Relaxed surfaces of BiNZr3 (Pm-3m)

Miller indices refer to the conventional cell with roughly a = 4.6 Å. A slab's termination, or an adsorbate's site, needn't be the most stable one. Unless it was free, the lattice is the bulk crystal's, which may come from another functional.

A (100) slab (3 Bi, 3 N and 9 Zr atoms), relaxed in r2SCAN with the first 5 atoms held:
15
Lattice="4.5507 0 0 0 4.5507 0 0 0 26.3768" pbc="T T F"
Bi 0 0 12.051
Zr 2.275 2.275 12.051
Zr 2.275 0 14.326
Zr 0 2.275 14.326
N 2.275 2.275 14.326
Bi 0 0 7.577
Zr 2.275 2.275 7.767
N 2.275 2.275 9.736
Zr 2.275 0 9.98
Zr 0 2.275 9.98
Bi 0 0 16.495
Zr 2.275 2.275 16.537
Zr 2.275 0 18.56
Zr 0 2.275 18.56
N 2.275 2.275 18.91

A (110) slab (4 Bi, 4 N and 12 Zr atoms, net moment 0.4 μB), relaxed in r2SCAN with the first 8 atoms held:
20
Lattice="4.5507 0 0 0 6.4357 0 0 0 27.8714" pbc="T T F"
Bi 0 0 12.327
Zr 0 3.218 12.327
N 2.275 3.218 12.327
Zr 2.275 1.609 13.936
Zr 2.275 4.827 13.936
Zr 0 0 15.545
N 2.275 0 15.545
Bi 0 3.218 15.545
Zr 2.275 5.147 7.993
Bi 0 3.521 9.103
N 2.275 0.326 9.158
Zr 0 0.345 9.268
Zr 2.275 1.992 10.508
Zr 2.275 5.06 10.876
Zr 2.275 1.842 16.995
Zr 2.275 5.21 17.364
Zr 0 3.563 18.603
N 2.275 3.544 18.714
Bi 0 0.303 18.768
Zr 2.275 1.929 19.878

A (310) slab (16 Bi, 16 N and 48 Zr atoms, net moment 5.9 μB), relaxed in r2SCAN with the first 26 atoms held:
80
Lattice="9.1015 0 0 0 14.3907 0 0 0 26.5126" pbc="T T F"
Zr 0 0 11.817
N 2.275 0 11.817
Zr 4.551 0 11.817
N 6.826 0 11.817
Bi 0 7.195 11.817
Bi 4.551 7.195 11.817
Zr 2.275 5.037 12.537
Zr 6.826 5.037 12.537
Zr 2.275 12.232 12.537
Zr 6.826 12.232 12.537
Bi 0 2.878 13.256
Bi 4.551 2.878 13.256
Zr 0 10.073 13.256
N 2.275 10.073 13.256
Zr 4.551 10.073 13.256
N 6.826 10.073 13.256
Zr 2.275 0.72 13.976
Zr 6.826 0.72 13.976
Zr 2.275 7.915 13.976
Zr 6.826 7.915 13.976
Zr 0 5.756 14.695
N 2.275 5.756 14.695
Zr 4.551 5.756 14.695
N 6.826 5.756 14.695
Bi 0 12.952 14.695
Bi 4.551 12.952 14.695
Bi 0.108 5.177 7.316
Zr 0.201 11.853 7.708
N 2.077 12.318 8.061
Zr 2.979 10.394 8.254
Zr 2.15 3.285 8.506
Zr 7.077 3.268 8.488
Zr 6.443 10.355 8.459
Zr 4.691 7.766 8.845
N 2.473 8.398 8.819
Zr 0.189 8.912 8.786
Bi 0.04 1.075 8.896
Bi 4.58 1.526 8.861
N 6.957 8.395 8.853
Zr 7.442 6.361 9.396
Zr 1.873 6.409 9.456
Zr 2.487 13.697 9.579
Zr 6.658 13.832 9.727
Zr 4.63 4.66 9.92
N 2.383 4.385 10.31
N 6.858 4.403 10.3
Zr 0.06 4.036 10.498
Bi 8.979 11.44 10.523
Bi 4.602 11.56 10.502
Zr 6.695 9.128 11.147
Zr 2.474 9.262 11.096
Zr 2.405 2.193 11.24
Zr 6.72 2.226 11.224
Zr 2.169 3.531 15.289
Zr 6.956 3.563 15.272
Zr 7.025 10.885 15.417
Zr 2.144 11.019 15.365
Zr 4.611 1.72 16.015
Bi 0.051 8.587 16.011
Bi 4.429 8.707 15.989
N 2.308 1.353 16.212
N 6.934 1.371 16.202
Zr 0.079 1.096 16.592
Zr 2.108 6.315 16.785
Zr 7.038 6.45 16.934
Zr 6.423 13.738 17.056
Zr 2.891 13.786 17.116
Bi 4.591 4.682 17.617
Bi 0.03 4.23 17.652
Zr 4.74 11.235 17.726
N 7.024 11.749 17.694
N 2.406 11.752 17.659
Zr 0.14 12.381 17.667
Zr 2.527 2.489 18.025
Zr 6.701 2.472 18.006
Zr 1.892 9.792 18.053
Zr 7.53 9.753 18.258
N 6.627 7.829 18.452
Zr 4.752 8.294 18.805
Bi 4.659 0.579 19.197

A (111) slab (8 Bi, 8 N and 24 Zr atoms, net moment 5.4 μB), relaxed in r2SCAN with the first 18 atoms held:
40
Lattice="6.4357 0 0 0 11.147 0 0 0 25.5095" pbc="T T F"
Bi 0 0 11.441
Zr 3.218 0 11.441
Zr 1.609 2.787 11.441
Zr 4.827 2.787 11.441
Zr 0 5.573 11.441
Bi 3.218 5.573 11.441
Zr 1.609 8.36 11.441
Zr 4.827 8.36 11.441
N 0 3.716 12.755
N 3.218 9.289 12.755
Zr 0 1.858 14.068
Bi 3.218 1.858 14.068
Zr 1.609 4.645 14.068
Zr 4.827 4.645 14.068
Bi 0 7.431 14.068
Zr 3.218 7.431 14.068
Zr 1.609 10.218 14.068
Zr 4.827 10.218 14.068
N 0 0.168 8.017
Bi 0 3.93 8.604
Bi 3.218 9.394 8.611
Zr 1.657 1.168 8.702
Zr 4.778 1.168 8.702
Zr 1.579 6.74 8.863
Zr 4.857 6.74 8.863
Zr 0 9.458 8.895
Zr 3.218 3.92 8.986
N 3.218 1.879 10.062
N 0 7.485 10.127
N 3.218 5.52 15.383
N 0 11.126 15.448
Zr 0 9.085 16.524
Zr 3.218 3.547 16.615
Zr 1.639 6.265 16.646
Zr 4.796 6.265 16.646
Zr 1.561 0.69 16.807
Zr 4.875 0.69 16.807
Bi 0 3.611 16.898
Bi 3.218 9.075 16.905
N 3.218 1.69 17.493
